Relaxed surfaces of CaN8 (Im-3m)

Miller indices refer to the conventional cell with roughly a = 7.1 Å. A slab's termination, or an adsorbate's site, needn't be the most stable one. Unless it was free, the lattice is the bulk crystal's, which may come from another functional.

A (110) slab (3 Ca and 24 N atoms), relaxed in r2SCAN:
27
Lattice="6.0711 0 0 -2.0237 5.7239 0 0 0 30.8061" pbc="T T F"
N 1.768 2.501 7.01
N 1.913 2.705 8.086
N 3.061 0.824 10.343
N -0.244 3.16 10.343
N 4.701 3.227 10.322
N 1.475 5.508 10.322
Ca 2.227 3.149 10.534
N 1.38 1.952 12.451
N 3.034 4.291 12.494
N 1.011 1.429 13.374
N 3.414 4.828 13.405
Ca 0.199 0.282 15.403
N 2.674 0.29 15.403
N 3.793 0.296 15.403
N -0.618 2.618 15.403
N -0.985 3.675 15.403
N 1.011 1.429 17.432
N 3.414 4.828 17.401
N 3.034 4.291 18.312
N 1.38 1.952 18.355
Ca 2.227 3.149 20.272
N 3.061 0.824 20.463
N -0.244 3.16 20.463
N 4.701 3.227 20.484
N 1.475 5.508 20.484
N 1.913 2.705 22.72
N 1.768 2.501 23.796

A (310) slab (5 Ca and 40 N atoms), relaxed in r2SCAN with the first 23 atoms held:
45
Lattice="7.0103 0 0 -3.5051 11.0842 0 0 0 29.1395" pbc="T T F"
N 2.076 3.121 11.944
N 4.934 3.121 11.944
Ca 3.505 8.867 12.353
N 1.429 3.53 12.762
N 5.581 3.53 12.762
N -2.076 7.06 13.257
N 2.076 7.06 13.257
N -1.429 6.241 13.666
N 1.429 6.241 13.666
N -2.076 9.771 14.161
N 2.076 9.771 14.161
Ca 0 4.434 14.57
N -1.429 10.18 14.979
N 1.429 10.18 14.979
N 1.429 2.626 15.474
N 5.581 2.626 15.474
N 2.076 1.808 15.883
N 4.934 1.808 15.883
N -1.429 5.338 16.377
N 1.429 5.338 16.377
Ca 3.505 0 16.787
N 2.076 5.747 17.196
N 4.934 5.747 17.196
N 3.41 4.413 7.924
N 3.442 3.616 8.698
N 3.339 7.473 9.032
N 3.396 7.794 10.089
Ca 3.505 1.954 10.5
N 1.986 0.203 10.802
N 5.031 0.208 10.804
N -2.108 10.431 11.265
N 2.117 10.441 11.272
N -1.448 9.46 17.808
N 1.447 9.451 17.792
N -2.057 8.586 18.19
N 2.058 8.575 18.165
Ca 3.506 6.805 18.832
N 3.553 1.145 19.018
N 3.58 1.594 20.027
N 2.117 5.167 20.106
N 4.999 5.34 20.214
N 1.604 4.382 20.695
N 5.534 4.639 20.881
N 3.296 8.078 20.973
N 3.208 8.681 21.895
